Relaxed point defects in AlV3Mn4 (Im-3m)

Each is one defect in a periodic cell, named by the atoms that it adds and removes. Nearby atoms may have rearranged, and its site needn't be the most stable one. Unless it was free, the lattice is the bulk crystal's, which may come from another functional.

One Mn vacancy (Al8Mn31V24, net moment 28.6 μB), relaxed in r2SCAN:
63
Lattice="6.0026 6.0026 -6.0026 6.0026 6.0026 6.0026 6.0026 -6.0026 6.0026" pbc="T T T"
Mn 4.522 4.522 -4.504
V 6.003 3 -3
V 6.024 6.024 -3.011
Mn 4.494 1.501 -1.493
Mn 4.502 4.502 -1.501
Mn 7.503 4.51 -1.509
Mn 7.506 7.506 -1.45
V 2.991 0.022 0.022
V 8.999 0 0
V 2.98 2.98 0.01
V 6.004 3.001 -0.001
V 9.002 3.002 0
Al 5.995 5.995 0.01
V 9.003 6.002 0.002
V 9.004 9.004 0.005
Al 0.079 0.079 0.079
Mn 4.494 -1.493 1.501
Mn 4.553 1.503 1.503
Mn 7.503 1.501 1.501
Mn 10.454 1.498 1.498
Mn 4.482 4.482 1.503
Mn 7.502 4.502 1.502
Mn 10.513 4.494 1.501
Mn 7.503 7.503 1.501
Mn 10.504 7.505 1.499
Al 2.923 2.923 2.923
V 6.003 -3 3
V 2.98 0.01 2.98
V 6.004 -0.001 3.001
V 9.002 0 3.002
V 6.008 3.001 3.001
Al 8.994 3.009 3.009
V 12.015 2.98 2.98
V 6.002 6.002 2.996
V 9.005 6.003 3
V 12.004 6.004 3.001
Al 9.012 9.012 2.992
Mn 4.522 -4.504 4.522
Mn 4.502 -1.501 4.502
Mn 7.503 -1.509 4.51
Mn 4.482 1.503 4.482
Mn 7.502 1.502 4.502
Mn 10.513 1.501 4.494
Mn 4.502 4.502 4.502
Mn 7.501 4.522 4.522
Mn 10.504 4.502 4.502
Mn 13.508 4.482 4.482
Mn 7.501 7.501 4.451
Mn 13.507 7.502 4.502
V 6.024 -3.011 6.024
Al 5.995 0.01 5.995
V 9.003 0.002 6.002
V 6.002 2.996 6.002
V 9.005 3 6.003
V 12.004 3.001 6.004
Al 12.015 5.995 5.995
Mn 7.506 -1.45 7.506
Mn 7.503 1.501 7.503
Mn 10.504 1.499 7.505
Mn 7.501 4.451 7.501
Mn 13.507 4.502 7.502
V 9.004 0.005 9.004
Al 9.012 2.992 9.012
